Relaxed crystal structures

CaInTe2 (I41/amd), relaxed in r2SCAN+rVV10:
{"group": "I4_1/amd", "origin": 1, "cell": {"a": 6.237, "c": 12.878}, "sites": [["In", "4a", 0, 0, 0], ["Ca", "4b", 0, 0, 0.5], ["Te", "8e", 0, 0, 0.2507]]}

InTe (P63/mmc), relaxed in r2SCAN+rVV10:
{"group": "P6_3/mmc", "cell": {"a": 4.264, "c": 7.61}, "sites": [["In", "2a", 0, 0, 0], ["Te", "2c", "1/3", "2/3", 0.25]]}

CaIn2Te3 (Immm), relaxed in r2SCAN+rVV10:
{"group": "Immm", "cell": {"a": 4.467, "b": 13.428, "c": 6.171}, "sites": [["Ca", "2a", 0, 0, 0], ["In", "4g", 0, 0.3343, 0], ["Te", "2c", 0.5, 0.5, 0], ["Te", "4h", 0, 0.3318, 0.5]]}

MgIn2Te3 (Immm), relaxed in r2SCAN+rVV10:
{"group": "Immm", "cell": {"a": 4.31, "b": 13.191, "c": 6.039}, "sites": [["Mg", "2a", 0, 0, 0], ["In", "4g", 0, 0.332, 0], ["Te", "2c", 0.5, 0.5, 0], ["Te", "4h", 0, 0.3421, 0.5]]}

MgIn2Te3 (Immm), relaxed in PBEsol:
{"group": "Immm", "cell": {"a": 4.291, "b": 13.104, "c": 6.022}, "sites": [["Mg", "2a", 0, 0, 0], ["In", "4g", 0, 0.3319, 0], ["Te", "2c", 0.5, 0.5, 0], ["Te", "4h", 0, 0.3417, 0.5]]}

Mg2In3Te5 (Immm), relaxed in r2SCAN+rVV10:
{"group": "Immm", "cell": {"a": 4.278, "b": 21.912, "c": 6.053}, "sites": [["In", "2a", 0, 0, 0], ["In", "4g", 0, 0.3978, 0], ["Mg", "4g", 0, 0.2018, 0], ["Te", "2c", 0.5, 0.5, 0], ["Te", "4h", 0, 0.3925, 0.5], ["Te", "4h", 0, 0.2048, 0.5]]}

MgIn2Te3 (P3m1), relaxed in r2SCAN+rVV10:
{"group": "P3m1", "cell": {"a": 4.435, "c": 12.471}, "sites": [["Te", "1a", 0, 0, 0], ["In", "1b", "1/3", "2/3", 0.1019], ["In", "1b", "1/3", "2/3", 0.326], ["Te", "1a", 0, 0, 0.4331], ["Mg", "1a", 0, 0, 0.6738], ["Te", "1b", "1/3", "2/3", 0.7384]]}

MgIn2Te3 (Cmcm), relaxed in r2SCAN+rVV10:
{"group": "Cmcm", "cell": {"a": 4.337, "b": 14.836, "c": 11.759}, "sites": [["Mg", "4a", 0, 0, 0], ["In", "4c", 0, 0.7648, 0.25], ["In", "4c", 0, 0.468, 0.25], ["Te", "8f", 0, 0.3673, 0.0533], ["Te", "4c", 0, 0.0893, 0.25]]}

MgIn2Te3 (I4/mmm), relaxed in r2SCAN+rVV10:
{"group": "I4/mmm", "cell": {"a": 4.285, "c": 18.744}, "sites": [["Mg", "2a", 0, 0, 0], ["In", "4e", 0, 0, 0.3356], ["Te", "2b", 0, 0, 0.5], ["Te", "4e", 0, 0, 0.1615]]}
